Relaxed point defects in Ca3MgO4 (Cmmm)

Each is one defect in a periodic cell, named by the atoms that it adds and removes. Nearby atoms may have rearranged, and its site needn't be the most stable one. Unless it was free, the lattice is the bulk crystal's, which may come from another functional.

La in place of one Ca atom (Ca26LaMg9O36, charge -1, atomic moments summing to 1.1 μB), relaxed in r2SCAN:
72
Lattice="0 9.3293 -3.3015 0 0 -9.9046 -9.9036 4.6647 0" pbc="T T T"
O -4.912 9.328 -11.565
Ca -4.952 11.659 -11.554
Ca -1.651 6.998 -11.545
O -8.342 9.329 -11.549
O -1.945 9.329 -11.518
Ca -8.251 11.662 -11.545
O -3.303 2.259 -9.902
O 0.001 2.549 -9.901
Mg -6.536 4.66 -9.905
Ca -3.269 4.66 -9.903
O -6.596 6.927 -9.902
O -3.307 7.064 -9.894
Mg -9.896 9.333 -9.9
Ca -6.612 9.323 -9.904
Mg -3.312 9.324 -9.905
Ca 0.001 9.325 -9.944
O -9.902 11.559 -9.891
O -6.593 11.723 -9.893
O -4.992 4.66 -8.265
Ca -4.954 6.989 -8.253
Ca -1.648 7.009 -8.251
O -4.849 9.326 -8.254
O -1.772 9.329 -8.251
Ca -8.253 11.674 -8.251
Ca -1.651 2.331 -8.24
O -7.957 4.665 -8.214
O -1.548 4.673 -8.235
Ca -8.25 6.995 -8.241
O -8.341 9.337 -8.241
O -3.311 2.269 -6.594
Mg -6.589 4.663 -6.602
Ca -3.293 4.664 -6.603
O -6.591 6.932 -6.595
O -9.902 7.083 -6.592
O -3.31 7.06 -6.611
Mg -9.902 9.329 -6.603
Ca -6.608 9.328 -6.602
Mg -3.31 9.329 -6.605
O -9.902 11.573 -6.613
O -6.59 11.724 -6.611
Ca -4.95 2.332 -4.952
Ca -1.648 2.32 -4.955
O -8.129 4.664 -4.953
O -5.051 4.667 -4.951
O -1.56 4.656 -4.964
Ca -8.253 6.984 -4.954
Ca -4.947 7.004 -4.952
Ca -1.65 6.998 -4.964
O -8.352 9.321 -4.97
O -1.945 9.328 -4.99
Ca -8.25 11.662 -4.966
O -4.909 9.333 -4.939
O -3.307 2.27 -3.313
Ca -9.901 4.668 -3.261
Mg -6.589 4.668 -3.303
Ca -3.288 4.669 -3.301
Mg -0.004 4.66 -3.305
O -6.593 6.929 -3.311
O -9.902 7.098 -3.314
O -3.305 7.067 -3.304
Ca -6.632 9.333 -3.302
Mg -3.365 9.33 -3.304
O -9.902 11.444 -3.304
O -6.597 11.734 -3.303
Ca -4.948 2.335 -1.652
Ca -1.65 2.331 -1.661
O -7.954 4.664 -1.687
O -1.559 4.665 -1.656
Ca -8.25 6.994 -1.66
Ca -4.951 6.997 -1.65
O -4.989 4.665 -1.639
La -9.901 4.664 -0.001

La in place of one Ca atom (Ca26LaMg9O36, charge -3, atomic moments summing to 1.1 μB), loosely relaxed in r2SCAN:
72
Lattice="0 9.3293 -3.3015 0 0 -9.9046 -9.9036 4.6647 0" pbc="T T T"
La -9.901 13.992 -13.196
Ca -1.614 7.049 -11.587
O -4.936 9.326 -11.559
Ca -8.291 11.712 -11.586
Ca -4.958 11.657 -11.55
O -8.337 9.329 -11.548
O -2.003 9.349 -11.455
Ca 0.001 9.307 -9.991
O -3.323 2.256 -9.902
O -0.001 2.679 -9.873
Mg -6.569 4.659 -9.905
Ca -3.247 4.665 -9.914
O -6.579 6.921 -9.901
O -3.313 7.06 -9.886
Ca -6.641 9.326 -9.913
Mg -3.316 9.321 -9.894
Mg -9.899 9.358 -9.914
O -9.902 11.534 -9.867
O -6.591 11.717 -9.885
Ca -1.637 2.312 -8.272
O -4.973 4.656 -8.263
Ca -8.268 6.975 -8.272
Ca -4.96 6.98 -8.254
O -4.847 9.324 -8.254
O -1.801 9.328 -8.253
O -1.564 4.69 -8.216
Ca -1.646 7.019 -8.247
O -8.326 9.354 -8.224
Ca -8.256 11.684 -8.246
O -7.902 4.682 -8.149
O -3.322 2.282 -6.587
O 0 2.425 -6.596
Mg -6.591 4.664 -6.59
Ca -3.282 4.665 -6.603
O -6.58 6.946 -6.589
O -3.32 7.048 -6.617
Mg -9.902 9.329 -6.604
Ca -6.619 9.328 -6.602
Mg -3.307 9.329 -6.616
O -9.901 11.567 -6.61
O -6.579 11.711 -6.619
O -1.996 9.311 -5.054
Ca -4.95 2.332 -4.952
Ca -1.645 2.309 -4.96
O -1.575 4.639 -4.981
O -8.1 4.665 -4.953
Ca -8.254 6.974 -4.959
Ca -4.942 7.013 -4.952
O -8.337 9.303 -4.99
O -5.053 4.669 -4.949
Ca -1.632 7.018 -4.934
O -4.927 9.337 -4.941
Ca -8.264 11.681 -4.934
O -3.31 2.276 -3.321
Mg -0.002 4.635 -3.293
Mg -6.588 4.671 -3.312
Ca -3.259 4.667 -3.291
O -6.588 6.933 -3.32
O -9.902 7.124 -3.34
O -3.322 7.072 -3.305
Ca -6.654 9.328 -3.293
Mg -3.331 9.333 -3.303
O -9.899 11.313 -3.333
O -6.578 11.738 -3.305
Ca -9.901 4.687 -3.214
Ca -4.943 2.336 -1.655
O -7.899 4.644 -1.749
O -1.563 4.664 -1.658
Ca -4.951 6.997 -1.65
Ca -1.61 2.282 -1.621
O -4.966 4.667 -1.646
Ca -8.288 6.944 -1.62

La in place of one Ca atom (Ca26LaMg9O36, charge -2, atomic moments summing to 1.6 μB), relaxed in r2SCAN:
72
Lattice="0 9.3293 -3.3015 0 0 -9.9046 -9.9036 4.6647 0" pbc="T T T"
La -9.896 13.988 -13.203
Ca -1.64 7.021 -11.576
O -4.92 9.327 -11.56
Ca -8.262 11.684 -11.574
O -8.324 9.328 -11.547
O -1.965 9.331 -11.456
Ca -4.953 11.658 -11.55
O -3.318 2.256 -9.901
O -0.002 2.647 -9.901
Mg -6.561 4.661 -9.904
Ca -3.263 4.663 -9.906
O -6.583 6.921 -9.901
O 0.001 6.895 -9.892
O -3.312 7.056 -9.891
Mg -9.897 9.347 -9.91
Ca -6.624 9.324 -9.905
Mg -3.31 9.323 -9.896
Ca 0.001 9.324 -9.949
O -6.59 11.713 -9.888
Ca -1.638 2.311 -8.269
O -4.987 4.658 -8.26
Ca -8.265 6.974 -8.27
Ca -4.956 6.983 -8.251
O -4.841 9.324 -8.253
O -1.774 9.328 -8.252
O -1.558 4.682 -8.223
Ca -1.65 7.009 -8.25
O -8.334 9.346 -8.231
Ca -8.252 11.675 -8.25
O -7.938 4.664 -8.149
O -3.315 2.278 -6.59
O 0.001 2.417 -6.593
Mg -6.592 4.663 -6.594
Ca -3.284 4.666 -6.602
O -6.588 6.941 -6.593
O -3.313 7.053 -6.612
Mg -9.902 9.329 -6.603
Ca -6.617 9.329 -6.603
Mg -3.307 9.331 -6.611
O -9.902 11.577 -6.613
O -6.586 11.716 -6.616
O -1.96 9.328 -5.054
Ca -4.951 2.332 -4.952
Ca -1.649 2.318 -4.956
O -1.567 4.646 -4.975
O -8.127 4.665 -4.953
O -5.059 4.669 -4.951
Ca -8.251 6.984 -4.956
Ca -4.945 7.01 -4.955
O -8.344 9.31 -4.983
Ca -1.636 7.018 -4.935
O -4.914 9.335 -4.945
Ca -8.262 11.681 -4.937
O -3.311 2.281 -3.317
Mg -0.004 4.645 -3.295
Ca -9.901 4.669 -3.256
Mg -6.591 4.672 -3.31
Ca -3.277 4.67 -3.3
O -6.589 6.939 -3.315
O -9.902 7.098 -3.313
O -3.319 7.073 -3.305
Ca -6.638 9.332 -3.3
Mg -3.339 9.333 -3.302
O -9.899 11.344 -3.305
O -6.583 11.738 -3.304
O -7.935 4.661 -1.75
Ca -4.949 2.335 -1.656
O -1.577 4.664 -1.658
Ca -4.951 6.996 -1.65
Ca -1.639 2.308 -1.631
O -4.981 4.665 -1.646
Ca -8.261 6.971 -1.63

La in place of one Ca atom (Ca26LaMg9O36, atomic moments summing to 0.5 μB), relaxed in r2SCAN:
72
Lattice="0 9.3293 -3.3015 0 0 -9.9046 -9.9036 4.6647 0" pbc="T T T"
O -8.357 9.329 -11.551
O -4.882 9.329 -11.567
Ca -4.958 11.66 -11.557
Ca -1.644 6.994 -11.546
O -1.846 9.365 -11.528
Ca -8.258 11.659 -11.545
O -3.295 2.254 -9.907
La -9.902 4.665 -9.903
Mg -6.527 4.662 -9.906
Ca -3.275 4.668 -9.909
O -6.603 6.92 -9.908
O -3.297 7.077 -9.903
Mg -9.896 9.346 -9.888
Ca -6.605 9.333 -9.91
Mg -3.307 9.333 -9.903
Ca 0.001 9.308 -9.895
O -9.902 11.563 -9.885
O -6.603 11.738 -9.902
O -9.902 7.157 -9.849
O -5.022 4.662 -8.272
Ca -4.948 6.993 -8.26
O -4.844 9.327 -8.257
O -1.757 9.328 -8.253
Ca -1.677 2.37 -8.226
O -8.054 4.701 -8.225
O -1.551 4.681 -8.234
Ca -8.224 7.035 -8.227
Ca -1.651 7.003 -8.247
O -8.339 9.345 -8.24
Ca -8.248 11.667 -8.246
O -3.316 2.268 -6.595
Mg -6.597 4.67 -6.599
Ca -3.317 4.666 -6.603
O -6.585 6.932 -6.594
O -9.902 7.056 -6.612
O -3.316 7.061 -6.612
Mg -9.902 9.329 -6.603
Ca -6.584 9.328 -6.602
Mg -3.303 9.323 -6.608
O -9.902 11.603 -6.593
O -6.584 11.725 -6.611
Ca -4.95 2.332 -4.952
Ca -1.653 2.325 -4.958
O -1.561 4.647 -4.966
O -8.144 4.664 -4.952
Ca -8.25 6.99 -4.958
Ca -1.677 6.957 -4.979
O -8.35 9.311 -4.97
O -1.847 9.291 -4.979
Ca -8.223 11.622 -4.98
O -5.057 4.666 -4.947
Ca -4.952 6.999 -4.946
O -4.879 9.331 -4.933
O -9.902 11.501 -3.357
O -3.298 2.255 -3.303
Mg -0.004 4.648 -3.316
Ca -9.902 4.686 -3.31
Mg -6.594 4.661 -3.304
Ca -3.296 4.661 -3.296
O -6.604 6.917 -3.302
O -9.902 7.095 -3.32
O -3.298 7.073 -3.297
Ca -6.626 9.325 -3.296
Mg -3.374 9.33 -3.302
O -6.605 11.739 -3.299
Ca -1.642 2.333 -1.661
O -8.054 4.627 -1.676
O -1.544 4.663 -1.654
Ca -8.256 6.998 -1.659
Ca -4.951 6.996 -1.65
Ca -4.943 2.333 -1.648
O -5.018 4.664 -1.637

La in place of one Ca atom (Ca53LaMg18O72, charge +1), relaxed in r2SCAN:
144
Lattice="9.9036 -4.6647 6.6031 9.9036 4.6647 -6.6031 -6.6024 9.3293 6.6031" pbc="T T T"
O 8.16 4.664 -4.922
Ca 8.229 7.032 -4.921
O 6.599 2.407 -3.296
O 13.209 2.408 -3.297
Mg 6.591 4.665 -3.277
O 6.599 6.92 -3.296
Ca 9.904 4.666 -3.224
Ca 14.85 2.334 -1.65
O 5.05 4.665 -1.656
Ca 4.957 2.335 -1.65
Ca 8.252 2.329 -1.639
Ca 11.556 2.329 -1.639
O 8.151 4.665 -1.637
O 11.657 4.665 -1.636
Ca 4.951 6.997 -1.648
Ca 8.25 7 -1.64
O 4.854 9.326 -1.65
La 0 -0.001 0.001
Ca 6.621 0.001 0
Mg 9.904 0 0
Ca 13.187 0 0.001
O 3.294 2.242 0
O 16.513 2.239 0.001
O 9.904 2.257 0.003
O 6.602 2.407 0.001
O 13.206 2.407 0.002
Ca 3.308 4.676 -0.002
Mg 6.604 4.666 0.007
Ca 9.903 4.664 0.022
Mg 13.203 4.664 0.004
O 6.6 6.923 0.002
O 3.301 7.076 0.001
O 9.902 7.074 -0.001
Mg 3.301 9.3 0.001
Ca 6.608 9.32 0.004
O 3.301 11.578 0.001
O 4.852 0.001 1.64
O 14.956 0 1.643
O 1.553 4.67 1.648
O 5.048 4.666 1.648
Ca 11.551 6.993 1.642
O 1.745 0.001 1.68
O 8.354 0 1.653
O 11.453 0 1.652
Ca 4.959 2.338 1.651
Ca 8.253 2.333 1.652
Ca 11.553 2.333 1.653
Ca 14.849 2.335 1.651
Ca 1.676 2.369 1.683
O 8.151 4.664 1.655
O 11.656 4.664 1.66
O 14.759 4.663 1.651
Ca 1.651 6.998 1.652
Ca 4.954 6.997 1.653
Ca 8.25 6.994 1.651
O 1.748 9.325 1.651
O 4.853 9.326 1.65
O 8.351 9.33 1.656
Ca 1.626 11.625 1.684
Ca 4.977 11.626 1.683
O 9.903 -2.265 3.302
Mg 3.314 0.002 3.325
Ca 6.597 0.012 3.292
Mg 9.903 0.013 3.291
Ca 13.209 0.012 3.293
O 3.306 2.256 3.306
O 9.903 2.254 3.302
O 0 2.402 3.3
O 6.602 2.408 3.3
O 13.206 2.408 3.302
Ca -3.301 4.664 3.301
Mg 0.003 4.677 3.309
Ca 3.311 4.677 3.305
Mg 6.602 4.665 3.301
Ca 9.894 4.652 3.298
Mg 13.202 4.651 3.294
O -0.001 6.921 3.301
O 6.603 6.921 3.303
O 13.205 6.928 3.303
O 3.302 7.076 3.301
O 9.9 7.074 3.297
Ca -0.004 9.318 3.31
Mg 3.302 9.317 3.312
Ca 6.608 9.318 3.311
Mg 9.891 9.328 3.277
O 3.302 11.593 3.302
Ca 8.228 -2.296 4.92
Ca 11.579 -2.295 4.92
O 4.854 0 4.947
Ca 8.251 2.333 4.95
O 1.549 4.665 4.944
O 5.054 4.666 4.948
Ca 11.529 6.96 4.921
O 11.457 9.329 4.927
O 8.352 0.004 4.953
O 11.457 0.004 4.952
Ca 1.654 2.337 4.961
Ca 4.955 2.336 4.952
Ca 11.554 2.332 4.951
O -1.555 4.666 4.952
O 8.157 4.664 4.956
O 11.652 4.66 4.955
Ca -1.643 6.995 4.951
Ca 1.652 6.997 4.95
Ca 4.951 6.997 4.951
Ca 8.246 6.992 4.951
O -1.751 9.33 4.959
O 1.752 9.33 4.951
O 4.851 9.329 4.951
O 8.353 9.329 4.962
O 9.904 -2.249 6.602
Ca 6.596 0.009 6.599
Mg 9.904 0.03 6.602
O 3.303 2.256 6.604
O 9.904 2.253 6.602
O 6.605 2.408 6.601
Mg 0.001 4.665 6.599
Ca 3.302 4.666 6.582
Mg 6.601 4.664 6.596
Ca 9.897 4.653 6.605
O -0.001 6.922 6.601
O 6.603 6.923 6.602
O -3.308 7.091 6.602
O 3.3 7.073 6.6
O 9.911 7.088 6.603
Mg -3.214 9.329 6.601
Mg 9.817 9.328 6.599
Ca 4.955 2.329 8.243
O 1.548 4.665 8.24
O 5.054 4.665 8.241
Ca 1.649 7.001 8.243
Ca 4.952 7.001 8.242
O 8.351 0.004 8.253
Ca 8.254 2.332 8.251
O 8.156 4.665 8.259
Ca -1.646 6.996 8.253
Ca 8.249 6.995 8.253
Ca 3.301 4.664 9.828
O 6.606 2.41 9.9
Mg 6.615 4.665 9.879
O -0.004 6.921 9.9
O 6.606 6.922 9.899
Ca 4.975 2.298 11.525
O 5.047 4.666 11.527

La in place of one Ca atom (Ca26LaMg9O36, charge +1), relaxed in HSE06:
72
Lattice="0 9.3293 -3.3015 0 0 -9.9046 -9.9036 4.6647 0" pbc="T T T"
La -9.902 13.992 -13.204
O -8.346 9.33 -11.553
O -4.855 9.329 -11.563
Ca -4.951 11.658 -11.553
Ca -1.672 6.964 -11.528
O -1.735 9.328 -11.531
Ca -8.227 11.629 -11.526
O -3.292 2.242 -9.903
O 0.001 2.405 -9.904
Mg -6.517 4.661 -9.907
Ca -3.297 4.658 -9.899
O -6.609 6.908 -9.903
O -3.302 7.068 -9.903
Mg -9.898 9.344 -9.893
Ca -6.586 9.324 -9.9
Mg -3.308 9.328 -9.888
O -9.902 11.587 -9.905
O -6.598 11.732 -9.901
O -5.049 4.66 -8.262
O -1.549 4.666 -8.252
Ca -4.948 6.994 -8.253
Ca -1.653 6.991 -8.252
O -8.346 9.331 -8.253
O -4.847 9.327 -8.254
O -1.747 9.33 -8.25
Ca -8.246 11.655 -8.252
Ca -1.672 2.364 -8.223
O -8.163 4.664 -8.232
Ca -8.228 7.029 -8.224
O -3.303 2.258 -6.601
Mg -6.593 4.663 -6.586
Ca -3.316 4.663 -6.603
O -6.599 6.923 -6.6
O -9.902 7.064 -6.605
O -3.303 7.069 -6.605
Mg -9.902 9.328 -6.603
Ca -6.585 9.329 -6.602
Mg -3.309 9.329 -6.626
O -9.902 11.594 -6.6
O -6.596 11.734 -6.605
Ca -9.902 4.664 -6.55
Ca -4.95 2.332 -4.952
Ca -1.655 2.339 -4.953
O -5.054 4.666 -4.951
O -1.554 4.662 -4.952
Ca -8.248 7.002 -4.953
Ca -4.955 6.999 -4.953
Ca -1.673 6.964 -4.981
O -8.351 9.327 -4.952
O -1.741 9.33 -4.967
Ca -8.229 11.629 -4.983
O -8.154 4.664 -4.95
O -4.852 9.333 -4.943
Ca -9.902 4.664 -3.352
O -3.303 2.261 -3.304
O 0.001 2.402 -3.299
Mg -6.593 4.664 -3.322
Ca -3.314 4.668 -3.306
Mg -0.002 4.651 -3.31
O -6.6 6.925 -3.304
O -3.293 7.085 -3.302
Ca -6.603 9.334 -3.306
Mg -3.381 9.328 -3.31
O -9.901 11.586 -3.301
O -6.608 11.752 -3.303
Ca -4.948 2.335 -1.653
Ca -1.673 2.365 -1.679
O -8.162 4.666 -1.669
O -1.554 4.664 -1.653
Ca -8.228 7.031 -1.678
Ca -4.951 6.998 -1.651
O -5.045 4.665 -1.642

La in place of one Ca atom (Ca26LaMg9O36, atomic moments summing to 0.5 μB), relaxed in HSE06:
72
Lattice="0 9.3293 -3.3015 0 0 -9.9046 -9.9036 4.6647 0" pbc="T T T"
O -8.35 9.33 -11.55
O -4.879 9.329 -11.568
Ca -4.957 11.66 -11.556
Ca -1.641 6.991 -11.545
O -1.839 9.362 -11.532
Ca -8.26 11.656 -11.544
O -3.296 2.255 -9.908
O 0.001 2.497 -9.852
La -9.902 4.665 -9.904
Mg -6.53 4.663 -9.906
Ca -3.279 4.667 -9.908
O -6.603 6.923 -9.909
O -3.294 7.076 -9.906
Mg -9.895 9.338 -9.888
Ca -6.601 9.332 -9.91
Mg -3.304 9.332 -9.905
Ca 0 9.309 -9.895
O -9.901 11.561 -9.885
O -6.605 11.737 -9.905
O -5.024 4.662 -8.272
Ca -4.947 6.996 -8.259
O -4.844 9.328 -8.258
O -1.744 9.329 -8.251
Ca -1.673 2.367 -8.227
O -8.063 4.698 -8.229
O -1.554 4.678 -8.233
Ca -8.228 7.033 -8.227
Ca -1.649 7 -8.248
O -8.335 9.342 -8.237
Ca -8.248 11.663 -8.247
O -3.314 2.268 -6.595
O 0 2.387 -6.61
Mg -6.602 4.669 -6.602
Ca -3.319 4.665 -6.604
O -6.588 6.931 -6.594
O -3.313 7.062 -6.611
Mg -9.902 9.329 -6.603
Ca -6.582 9.328 -6.601
Mg -3.298 9.325 -6.605
O -9.901 11.607 -6.595
O -6.586 11.725 -6.61
Ca -4.95 2.332 -4.952
Ca -1.653 2.329 -4.957
O -1.566 4.65 -4.968
O -8.157 4.663 -4.953
Ca -8.251 6.993 -4.957
Ca -1.674 6.959 -4.978
O -8.346 9.315 -4.972
O -1.838 9.294 -4.975
Ca -8.227 11.625 -4.979
O -5.057 4.664 -4.946
Ca -4.954 6.996 -4.947
O -4.877 9.33 -4.933
O -9.901 11.497 -3.354
O -3.296 2.256 -3.301
O 0.001 2.433 -3.32
Ca -9.9 4.685 -3.31
Mg -6.598 4.662 -3.302
Ca -3.3 4.661 -3.295
Mg -0.005 4.655 -3.317
O -6.607 6.918 -3.3
O -3.298 7.071 -3.296
Ca -6.621 9.327 -3.297
Mg -3.37 9.33 -3.302
O -6.605 11.739 -3.297
Ca -1.64 2.337 -1.661
O -8.061 4.63 -1.673
O -1.551 4.663 -1.655
Ca -8.259 7.002 -1.66
Ca -4.951 6.996 -1.65
Ca -4.943 2.332 -1.649
O -5.021 4.663 -1.637

La in place of one Ca atom (Ca26LaMg9O36, charge -1, atomic moments summing to 1 μB), relaxed in HSE06:
72
Lattice="0 9.3293 -3.3015 0 0 -9.9046 -9.9036 4.6647 0" pbc="T T T"
O -4.913 9.329 -11.565
Ca -4.952 11.66 -11.553
Ca -1.648 6.997 -11.545
O -8.338 9.329 -11.548
O -1.946 9.328 -11.518
Ca -8.252 11.661 -11.544
O -3.303 2.26 -9.902
O 0 2.544 -9.901
Mg -6.542 4.661 -9.905
Ca -3.273 4.659 -9.903
O -6.596 6.93 -9.902
O -3.304 7.062 -9.895
Mg -9.895 9.327 -9.899
Ca -6.609 9.324 -9.904
Mg -3.306 9.324 -9.906
Ca 0.001 9.327 -9.946
O -9.901 11.563 -9.89
O -6.595 11.72 -9.894
O -4.99 4.661 -8.264
Ca -4.951 6.992 -8.253
Ca -1.647 7.006 -8.252
O -4.845 9.328 -8.254
O -1.759 9.329 -8.251
Ca -8.253 11.67 -8.252
Ca -1.649 2.33 -8.24
O -7.957 4.664 -8.216
O -1.55 4.67 -8.234
Ca -8.253 6.995 -8.241
O -8.337 9.335 -8.24
O -3.309 2.271 -6.594
O 0.001 2.414 -6.591
Mg -6.596 4.663 -6.604
Ca -3.296 4.664 -6.604
O -6.594 6.935 -6.596
O -3.307 7.057 -6.61
Mg -9.902 9.329 -6.603
Ca -6.605 9.328 -6.601
Mg -3.304 9.329 -6.603
O -9.901 11.578 -6.615
O -6.592 11.721 -6.611
Ca -4.95 2.332 -4.952
Ca -1.648 2.323 -4.954
O -8.142 4.664 -4.953
O -5.055 4.666 -4.951
O -1.563 4.658 -4.965
Ca -8.254 6.987 -4.954
Ca -4.95 7.002 -4.953
Ca -1.648 6.999 -4.964
O -8.351 9.324 -4.971
O -1.945 9.329 -4.989
Ca -8.252 11.664 -4.966
O -4.911 9.333 -4.94
O -3.306 2.273 -3.311
O 0.001 2.43 -3.315
Ca -9.902 4.666 -3.258
Mg -6.595 4.668 -3.301
Ca -3.292 4.669 -3.301
Mg -0.005 4.665 -3.306
O -6.596 6.931 -3.31
O -3.305 7.063 -3.304
Ca -6.628 9.333 -3.302
Mg -3.359 9.33 -3.303
O -9.901 11.448 -3.303
O -6.598 11.733 -3.303
Ca -4.949 2.334 -1.652
Ca -1.648 2.332 -1.662
O -7.955 4.665 -1.688
O -1.563 4.664 -1.657
Ca -8.252 6.996 -1.66
Ca -4.951 6.997 -1.65
O -4.987 4.664 -1.64
La -9.902 4.664 0

La in place of one Ca atom (Ca26LaMg9O36, charge -2, atomic moments summing to 1.5 μB), relaxed in HSE06:
72
Lattice="0 9.3293 -3.3015 0 0 -9.9046 -9.9036 4.6647 0" pbc="T T T"
Ca -1.637 7.021 -11.577
O -4.92 9.328 -11.56
Ca -8.264 11.684 -11.576
O -8.318 9.329 -11.547
O -1.964 9.33 -11.452
Ca -4.951 11.658 -11.55
Ca 0.001 9.326 -9.951
O -3.317 2.256 -9.901
O -0.002 2.646 -9.901
Mg -6.571 4.66 -9.904
Ca -3.267 4.663 -9.906
O -6.582 6.925 -9.901
O -3.309 7.052 -9.891
Mg -9.896 9.345 -9.911
Ca -6.62 9.326 -9.907
Mg -3.305 9.322 -9.896
O -9.902 11.562 -9.891
O -6.591 11.709 -9.889
Ca -1.636 2.309 -8.27
O -4.986 4.658 -8.26
Ca -8.267 6.973 -8.271
Ca -4.955 6.985 -8.251
Ca -1.649 7.006 -8.25
O -4.838 9.325 -8.254
O -1.763 9.329 -8.253
O -1.56 4.68 -8.222
O -8.329 9.344 -8.23
Ca -8.252 11.67 -8.25
O -7.94 4.665 -8.145
O -3.313 2.281 -6.59
O 0 2.412 -6.591
Mg -6.598 4.664 -6.593
Ca -3.285 4.665 -6.603
O -6.589 6.945 -6.593
O -3.311 7.049 -6.612
Mg -9.902 9.329 -6.603
Ca -6.615 9.329 -6.602
Mg -3.302 9.329 -6.613
O -9.901 11.581 -6.614
O -6.588 11.712 -6.615
O -1.96 9.329 -5.06
Ca -4.951 2.331 -4.952
Ca -1.649 2.322 -4.955
O -1.572 4.648 -4.976
O -8.138 4.664 -4.953
O -5.063 4.667 -4.951
Ca -8.252 6.986 -4.955
Ca -4.945 7.007 -4.955
O -8.341 9.313 -4.984
Ca -1.633 7.019 -4.934
O -4.914 9.334 -4.945
Ca -8.265 11.684 -4.935
O -3.31 2.284 -3.316
Mg -0.005 4.648 -3.295
Ca -9.902 4.667 -3.255
Mg -6.596 4.671 -3.31
Ca -3.28 4.667 -3.298
O -6.591 6.942 -3.314
O -9.902 7.096 -3.315
O -3.319 7.069 -3.305
Ca -6.633 9.331 -3.299
Mg -3.33 9.333 -3.302
La 0.001 9.328 -3.3
O -9.899 11.346 -3.304
O -6.583 11.738 -3.304
O -7.937 4.663 -1.753
Ca -4.949 2.333 -1.656
O -1.582 4.664 -1.658
Ca -4.95 6.996 -1.65
Ca -1.637 2.309 -1.631
O -4.98 4.664 -1.645
Ca -8.264 6.972 -1.629

La in place of one Ca atom (Ca26LaMg9O36, charge -3, atomic moments summing to 1 μB), relaxed in HSE06:
72
Lattice="0 9.3293 -3.3015 0 0 -9.9046 -9.9036 4.6647 0" pbc="T T T"
La -9.902 13.992 -13.2
Ca -1.608 7.053 -11.591
O -4.939 9.327 -11.558
Ca -8.296 11.716 -11.59
Ca -4.957 11.658 -11.551
O -8.33 9.331 -11.547
O -2.009 9.349 -11.448
Ca 0 9.309 -10.001
O -3.322 2.258 -9.901
O -0.002 2.684 -9.869
Mg -6.581 4.659 -9.904
Ca -3.253 4.666 -9.914
O -6.578 6.927 -9.901
O -3.31 7.057 -9.888
Ca -6.639 9.329 -9.915
Mg -3.313 9.321 -9.89
Mg -9.898 9.359 -9.915
O -9.902 11.533 -9.864
O -6.591 11.714 -9.886
Ca -1.635 2.309 -8.273
O -4.971 4.657 -8.263
Ca -8.27 6.973 -8.273
Ca -4.959 6.981 -8.255
O -4.847 9.325 -8.255
O -1.789 9.329 -8.254
O -1.57 4.688 -8.214
Ca -1.646 7.016 -8.246
O -8.318 9.352 -8.221
Ca -8.255 11.68 -8.245
O -7.898 4.684 -8.141
O -3.322 2.286 -6.587
O 0 2.422 -6.595
Mg -6.595 4.664 -6.584
Ca -3.284 4.664 -6.603
O -6.581 6.949 -6.588
O -3.32 7.044 -6.617
Mg -9.902 9.329 -6.603
Ca -6.617 9.329 -6.601
Mg -3.301 9.328 -6.622
O -9.9 11.569 -6.611
O -6.578 11.707 -6.619
O -2 9.309 -5.062
Ca -4.951 2.332 -4.952
Ca -1.646 2.313 -4.96
O -1.582 4.641 -4.983
O -8.111 4.664 -4.953
Ca -8.255 6.977 -4.959
Ca -4.942 7.011 -4.951
O -8.331 9.305 -4.992
O -5.053 4.668 -4.947
Ca -1.63 7.019 -4.933
O -4.929 9.335 -4.942
Ca -8.266 11.683 -4.933
O -3.31 2.279 -3.32
Mg -0.003 4.634 -3.291
Mg -6.591 4.672 -3.316
Ca -3.261 4.664 -3.289
O -6.59 6.935 -3.318
O -9.902 7.125 -3.343
O -3.322 7.067 -3.305
Ca -6.648 9.326 -3.292
Mg -3.32 9.333 -3.303
O -9.899 11.309 -3.337
O -6.578 11.735 -3.304
Ca -9.901 4.683 -3.207
O -7.895 4.644 -1.755
Ca -4.943 2.334 -1.654
O -1.57 4.664 -1.658
Ca -4.951 6.996 -1.65
Ca -1.606 2.279 -1.617
O -4.963 4.666 -1.647
Ca -8.292 6.942 -1.616

Rh in place of one Mg atom (Ca27Mg8O36Rh, charge +1), relaxed in r2SCAN:
72
Lattice="0 9.3293 -3.3015 0 0 -9.9046 -9.9036 4.6647 0" pbc="T T T"
Ca -1.65 6.996 -11.559
O -8.332 9.328 -11.561
O -4.867 9.328 -11.559
O -1.739 9.329 -11.56
Ca -8.253 11.658 -11.554
Ca -4.946 11.658 -11.556
O -3.309 2.265 -9.907
Rh -6.598 4.663 -9.911
Ca -3.303 4.663 -9.909
O -6.599 6.854 -9.908
O -9.89 7.06 -9.91
O -3.31 7.064 -9.908
Mg -9.902 9.326 -9.906
Mg -3.305 9.325 -9.908
Ca -0.02 9.328 -9.897
Ca -6.603 9.352 -9.908
O -9.898 11.597 -9.912
O -6.599 11.731 -9.912
Ca -1.648 2.331 -8.261
O -8.083 4.663 -8.293
O -5.117 4.664 -8.289
O -1.561 4.665 -8.259
Ca -8.254 6.999 -8.253
Ca -4.947 6.999 -8.251
Ca -1.649 6.993 -8.259
O -8.345 9.324 -8.265
O -4.856 9.324 -8.268
O -1.737 9.329 -8.258
Ca -8.253 11.659 -8.258
Ca -4.947 11.658 -8.257
O -3.302 2.267 -6.611
Mg -6.601 4.67 -6.581
Ca -3.276 4.662 -6.596
O -6.6 6.912 -6.61
O -9.898 7.062 -6.61
O -3.302 7.061 -6.61
Mg -9.895 9.329 -6.61
Ca -6.6 9.326 -6.608
Mg -3.303 9.328 -6.606
Ca -0.019 9.327 -6.619
O -9.898 11.594 -6.605
O -6.6 11.739 -6.604
Ca -1.647 2.332 -4.956
O -8.153 4.664 -4.956
O -5.048 4.664 -4.957
O -1.559 4.664 -4.957
Ca -8.254 6.999 -4.958
Ca -4.946 6.999 -4.958
Ca -1.645 6.999 -4.955
O -1.736 9.328 -4.956
Ca -8.253 11.657 -4.962
O -8.343 9.332 -4.949
O -4.855 9.333 -4.949
O -3.301 2.264 -3.303
Mg -6.595 4.66 -3.339
Ca -3.276 4.662 -3.318
O -6.599 6.921 -3.304
O -9.897 7.055 -3.302
O -3.303 7.058 -3.303
Mg -9.894 9.336 -3.305
Ca -6.598 9.304 -3.307
Mg -3.298 9.326 -3.309
O -9.891 11.585 -3.304
O -6.6 11.802 -3.306
Ca -4.945 2.329 -1.66
Ca -1.648 2.332 -1.652
O -1.558 4.664 -1.654
Ca -8.253 7 -1.659
Ca -4.946 6.999 -1.66
O -8.086 4.664 -1.621
O -5.114 4.665 -1.625
Ca -9.898 4.661 -0.004
